Relaxed structures from a DFT study of Cr(CO)6 adsorbed on bare Ge(100), with buckled dimers (p(2×2))

They can include metastable forms and reference structures, such as a clean host or a free molecule. Learned potentials proposed many of the starting structures, and made any amorphous part.

A slab (C6CrGe56H16O6), relaxed in r2SCAN+rVV10 with the first 32 atoms held:
85
Lattice="11.3135 0 0 0 11.3135 0 0 0 31" pbc="T T F"
H 3.683 0.842 5.007
H 9.322 0.855 5
H 4.815 1.974 5.007
H 10.459 1.992 5
H 0.855 3.665 5
H 6.498 3.683 5.007
H 1.992 4.802 5
H 7.63 4.815 5.007
H 3.665 6.511 5
H 9.34 6.498 5.007
H 4.802 7.649 5
H 10.472 7.63 5.007
H 0.842 9.34 5.007
H 6.511 9.322 5
H 1.974 10.472 5.007
H 7.649 10.459 5
Ge 2.828 0 5.938
Ge 8.485 0 5.938
Ge 0 2.828 5.938
Ge 5.657 2.828 5.938
Ge 2.828 5.657 5.938
Ge 8.485 5.657 5.938
Ge 0 8.485 5.938
Ge 5.657 8.485 5.938
Ge 1.414 1.414 7.353
Ge 7.071 1.414 7.353
Ge 4.243 4.243 7.353
Ge 9.899 4.243 7.353
Ge 1.414 7.071 7.353
Ge 7.071 7.071 7.353
Ge 4.243 9.899 7.353
Ge 9.899 9.899 7.353
Ge 11.309 0.005 8.762
Ge 8.533 2.778 8.76
Ge 2.779 2.877 8.757
Ge 0.006 5.653 8.763
Ge 5.651 5.666 8.758
Ge 2.874 8.436 8.759
Ge 8.44 8.53 8.76
Ge 5.668 11.306 8.758
Ge 4.228 1.45 10.068
Ge 7.107 4.23 10.073
Ge 9.884 7.108 10.087
Ge 1.448 9.88 10.083
Ge 9.92 1.382 10.265
Ge 1.381 4.26 10.263
Ge 4.262 7.041 10.262
Ge 7.047 9.918 10.261
Ge 2.852 0.007 11.454
Ge 5.664 2.846 11.451
Ge 8.502 5.657 11.47
Ge 0.007 8.501 11.484
Ge 11.311 2.813 11.725
Ge 2.819 5.649 11.717
Ge 5.655 8.478 11.712
Ge 8.481 11.306 11.725
Ge 1.562 1.409 13.041
Ge 7.074 1.561 13.03
Ge 7.206 7.08 13.045
Ge 4.18 4.066 13.056
Ge 9.74 4.185 13.07
Ge 1.438 7.208 13.063
Ge 9.841 9.736 13.092
Ge 4.087 9.85 13.051
Ge 4.949 0.675 13.832
Ge 6.313 4.948 13.822
Ge 10.615 6.322 13.843
Ge 0.686 10.587 13.834
Ge 7.997 3.263 14.649
Ge 3.245 2.357 14.671
Ge 8.907 7.995 14.67
Ge 2.391 8.91 14.672
O 11.07 2.035 15.906
O 7.339 10.965 15.92
C 10.465 1.408 16.647
C 8.174 11.247 16.65
O 11.136 9.229 17.252
C 10.513 10.159 17.484
Cr 9.504 0.389 17.918
C 8.505 1.936 18.381
O 7.909 2.865 18.67
C 10.796 0.847 19.226
C 8.565 10.694 19.22
O 0.258 1.122 20.017
O 8.005 10.082 20.004

A slab (C6CrGe56H16O6), relaxed in r2SCAN+rVV10 with the first 32 atoms held:
85
Lattice="11.3135 0 0 0 11.3135 0 0 0 31" pbc="T T F"
H 3.683 0.842 5.007
H 9.322 0.855 5
H 4.815 1.974 5.007
H 10.459 1.992 5
H 0.855 3.665 5
H 6.498 3.683 5.007
H 1.992 4.802 5
H 7.63 4.815 5.007
H 3.665 6.511 5
H 9.34 6.498 5.007
H 4.802 7.649 5
H 10.472 7.63 5.007
H 0.842 9.34 5.007
H 6.511 9.322 5
H 1.974 10.472 5.007
H 7.649 10.459 5
Ge 2.828 0 5.938
Ge 8.485 0 5.938
Ge 0 2.828 5.938
Ge 5.657 2.828 5.938
Ge 2.828 5.657 5.938
Ge 8.485 5.657 5.938
Ge 0 8.485 5.938
Ge 5.657 8.485 5.938
Ge 1.414 1.414 7.353
Ge 7.071 1.414 7.353
Ge 4.243 4.243 7.353
Ge 9.899 4.243 7.353
Ge 1.414 7.071 7.353
Ge 7.071 7.071 7.353
Ge 4.243 9.899 7.353
Ge 9.899 9.899 7.353
Ge 11.307 0.003 8.763
Ge 8.535 2.78 8.758
Ge 2.782 2.878 8.759
Ge 0.005 5.651 8.763
Ge 5.647 5.663 8.759
Ge 2.874 8.439 8.76
Ge 8.441 8.534 8.76
Ge 5.663 11.304 8.759
Ge 4.2 1.42 10.074
Ge 7.08 4.2 10.07
Ge 9.859 7.084 10.083
Ge 1.424 9.856 10.087
Ge 9.934 1.399 10.264
Ge 1.396 4.274 10.265
Ge 4.269 7.054 10.261
Ge 7.056 9.931 10.262
Ge 5.645 2.801 11.454
Ge 8.457 5.643 11.457
Ge 11.3 8.462 11.484
Ge 2.805 11.305 11.47
Ge 8.499 0.01 11.719
Ge 0.007 2.844 11.727
Ge 2.837 5.665 11.724
Ge 5.663 8.494 11.712
Ge 4.246 4.1 13.028
Ge 9.761 4.255 13.04
Ge 4.117 9.9 13.042
Ge 1.581 1.475 13.073
Ge 7.145 1.597 13.06
Ge 7.234 7.128 13.054
Ge 1.484 7.241 13.09
Ge 9.887 9.767 13.063
Ge 5.012 0.718 13.824
Ge 6.373 4.989 13.83
Ge 10.641 6.391 13.838
Ge 0.712 10.651 13.848
Ge 3.325 2.4 14.65
Ge 8.077 3.309 14.672
Ge 8.932 8.067 14.673
Ge 2.423 8.976 14.67
O 0.271 3.623 15.917
O 4.049 5.982 16.013
C 0.879 4.238 16.666
C 3.194 5.697 16.718
O 0.233 7.726 17.256
C 0.845 6.794 17.505
Cr 1.834 5.241 17.955
C 2.814 3.683 18.422
O 3.402 2.749 18.712
C 0.516 4.789 19.24
C 2.761 6.23 19.282
O 11.036 4.517 20.015
O 3.317 6.827 20.08

A slab (C6CrGe56H16O6), relaxed in r2SCAN+rVV10 with the first 32 atoms held:
85
Lattice="11.3135 0 0 0 11.3135 0 0 0 31" pbc="T T F"
H 3.683 0.842 5.007
H 9.322 0.855 5
H 4.815 1.974 5.007
H 10.459 1.992 5
H 0.855 3.665 5
H 6.498 3.683 5.007
H 1.992 4.802 5
H 7.63 4.815 5.007
H 3.665 6.511 5
H 9.34 6.498 5.007
H 4.802 7.649 5
H 10.472 7.63 5.007
H 0.842 9.34 5.007
H 6.511 9.322 5
H 1.974 10.472 5.007
H 7.649 10.459 5
Ge 2.828 0 5.938
Ge 8.485 0 5.938
Ge 0 2.828 5.938
Ge 5.657 2.828 5.938
Ge 2.828 5.657 5.938
Ge 8.485 5.657 5.938
Ge 0 8.485 5.938
Ge 5.657 8.485 5.938
Ge 1.414 1.414 7.353
Ge 7.071 1.414 7.353
Ge 4.243 4.243 7.353
Ge 9.899 4.243 7.353
Ge 1.414 7.071 7.353
Ge 7.071 7.071 7.353
Ge 4.243 9.899 7.353
Ge 9.899 9.899 7.353
Ge 11.306 0.007 8.76
Ge 8.531 2.783 8.76
Ge 2.784 2.874 8.76
Ge 0.008 5.647 8.759
Ge 5.648 5.664 8.761
Ge 2.876 8.439 8.759
Ge 8.438 8.532 8.759
Ge 5.663 11.306 8.762
Ge 4.216 1.436 10.084
Ge 7.089 4.215 10.079
Ge 9.871 7.09 10.072
Ge 1.437 9.873 10.078
Ge 9.923 1.392 10.263
Ge 1.395 4.267 10.262
Ge 4.268 7.051 10.264
Ge 7.049 9.925 10.265
Ge 5.657 2.823 11.472
Ge 8.477 5.655 11.459
Ge 11.311 8.476 11.454
Ge 2.823 11.312 11.471
Ge 8.49 0 11.722
Ge 0.002 2.832 11.718
Ge 2.831 5.661 11.721
Ge 5.658 8.489 11.725
Ge 9.749 4.225 13.04
Ge 9.884 9.743 13.039
Ge 1.569 1.454 13.06
Ge 7.112 1.566 13.066
Ge 4.22 4.1 13.059
Ge 7.236 7.114 13.062
Ge 1.447 7.232 13.051
Ge 4.09 9.872 13.065
Ge 4.969 0.697 13.847
Ge 6.36 4.976 13.842
Ge 10.626 6.358 13.839
Ge 0.7 10.625 13.838
Ge 3.281 2.393 14.665
Ge 8.054 3.286 14.658
Ge 8.94 8.061 14.677
Ge 2.387 8.927 14.68
O 10.245 0.569 16.103
O 0.595 4.613 16.124
C 10.576 1.333 16.89
C 0.325 3.813 16.897
O 2.586 1.222 18.163
C 1.565 1.732 18.161
Cr 11.163 2.543 18.215
C 9.443 3.34 18.336
O 8.418 3.827 18.444
C 10.644 1.307 19.557
C 0.485 3.729 19.553
O 10.327 0.566 20.365
O 0.875 4.441 20.355

A slab (C6CrGe56H16O6), relaxed in r2SCAN+rVV10 with the first 32 atoms held:
85
Lattice="11.3135 0 0 0 11.3135 0 0 0 31" pbc="T T F"
H 3.683 0.842 5.007
H 9.322 0.855 5
H 4.815 1.974 5.007
H 10.459 1.992 5
H 0.855 3.665 5
H 6.498 3.683 5.007
H 1.992 4.802 5
H 7.63 4.815 5.007
H 3.665 6.511 5
H 9.34 6.498 5.007
H 4.802 7.649 5
H 10.472 7.63 5.007
H 0.842 9.34 5.007
H 6.511 9.322 5
H 1.974 10.472 5.007
H 7.649 10.459 5
Ge 2.828 0 5.938
Ge 8.485 0 5.938
Ge 0 2.828 5.938
Ge 5.657 2.828 5.938
Ge 2.828 5.657 5.938
Ge 8.485 5.657 5.938
Ge 0 8.485 5.938
Ge 5.657 8.485 5.938
Ge 1.414 1.414 7.353
Ge 7.071 1.414 7.353
Ge 4.243 4.243 7.353
Ge 9.899 4.243 7.353
Ge 1.414 7.071 7.353
Ge 7.071 7.071 7.353
Ge 4.243 9.899 7.353
Ge 9.899 9.899 7.353
Ge 11.304 0.007 8.759
Ge 8.53 2.782 8.76
Ge 2.783 2.876 8.758
Ge 0.007 5.651 8.762
Ge 5.65 5.662 8.762
Ge 2.874 8.438 8.759
Ge 8.44 8.532 8.76
Ge 5.666 11.306 8.759
Ge 4.221 1.439 10.074
Ge 7.094 4.216 10.084
Ge 9.874 7.096 10.084
Ge 1.435 9.873 10.075
Ge 9.92 1.391 10.262
Ge 1.391 4.266 10.262
Ge 4.266 7.047 10.262
Ge 7.049 9.922 10.263
Ge 2.828 -0.001 11.448
Ge 5.655 2.824 11.473
Ge 8.484 5.656 11.47
Ge -0.001 8.488 11.472
Ge 8.484 0 11.722
Ge 11.312 2.829 11.717
Ge 2.828 5.657 11.72
Ge 5.657 8.484 11.717
Ge 1.568 1.437 13.033
Ge 4.088 9.877 13.034
Ge 7.11 1.57 13.066
Ge 4.204 4.088 13.062
Ge 9.752 4.215 13.061
Ge 7.218 7.098 13.061
Ge 1.451 7.226 13.061
Ge 9.859 9.743 13.064
Ge 4.97 0.691 13.841
Ge 6.346 4.958 13.844
Ge 10.624 6.356 13.844
Ge 0.686 10.623 13.838
Ge 3.257 2.376 14.658
Ge 8.047 3.275 14.674
Ge 8.923 8.038 14.674
Ge 2.397 8.937 14.657
O 0.568 0.388 16.599
O 4.99 10.918 16.644
C 1.42 0.242 17.353
C 4.122 11.059 17.378
C 2.393 9.44 18.648
C 3.12 1.855 18.664
O 3.34 2.974 18.678
O 2.169 8.322 18.653
Cr 2.757 11.304 18.663
C 1.441 0.246 20.005
C 4.047 11.042 20.029
O 0.653 0.401 20.816
O 4.819 10.884 20.855

A slab (Ge56H16), relaxed in r2SCAN+rVV10 with the first 32 atoms held:
72
Lattice="11.3135 0 0 0 11.3135 0 0 0 27" pbc="T T F"
H 3.683 0.842 5.007
H 9.322 0.855 5
H 4.815 1.974 5.007
H 10.459 1.992 5
H 0.855 3.665 5
H 6.498 3.683 5.007
H 1.992 4.802 5
H 7.63 4.815 5.007
H 3.665 6.511 5
H 9.34 6.498 5.007
H 4.802 7.649 5
H 10.472 7.63 5.007
H 0.842 9.34 5.007
H 6.511 9.322 5
H 1.974 10.472 5.007
H 7.649 10.459 5
Ge 2.828 0 5.938
Ge 8.485 0 5.938
Ge 0 2.828 5.938
Ge 5.657 2.828 5.938
Ge 2.828 5.657 5.938
Ge 8.485 5.657 5.938
Ge 0 8.485 5.938
Ge 5.657 8.485 5.938
Ge 1.414 1.414 7.353
Ge 7.071 1.414 7.353
Ge 4.243 4.243 7.353
Ge 9.899 4.243 7.353
Ge 1.414 7.071 7.353
Ge 7.071 7.071 7.353
Ge 4.243 9.899 7.353
Ge 9.899 9.899 7.353
Ge 11.305 0.005 8.76
Ge 8.532 2.782 8.759
Ge 2.782 2.877 8.759
Ge 0.006 5.649 8.762
Ge 5.65 5.662 8.762
Ge 2.877 8.438 8.759
Ge 8.439 8.532 8.759
Ge 5.663 11.306 8.761
Ge 4.203 1.426 10.078
Ge 7.081 4.201 10.081
Ge 9.86 7.082 10.079
Ge 1.426 9.859 10.076
Ge 9.927 1.395 10.262
Ge 1.396 4.27 10.262
Ge 4.274 7.054 10.264
Ge 7.055 9.928 10.262
Ge 5.644 2.808 11.47
Ge 8.468 5.642 11.466
Ge 11.3 8.469 11.466
Ge 2.811 11.299 11.464
Ge 8.494 0.005 11.721
Ge 0.006 2.835 11.718
Ge 2.839 5.662 11.719
Ge 5.667 8.495 11.72
Ge 4.111 9.897 13.048
Ge 1.581 1.467 13.058
Ge 7.132 1.584 13.067
Ge 4.235 4.108 13.056
Ge 9.767 4.237 13.051
Ge 7.242 7.126 13.066
Ge 1.476 7.241 13.058
Ge 9.893 9.763 13.056
Ge 4.989 0.722 13.841
Ge 6.378 4.985 13.839
Ge 10.649 6.377 13.832
Ge 0.719 10.64 13.841
Ge 3.289 2.407 14.668
Ge 8.069 3.295 14.672
Ge 8.955 8.062 14.671
Ge 2.415 8.95 14.666
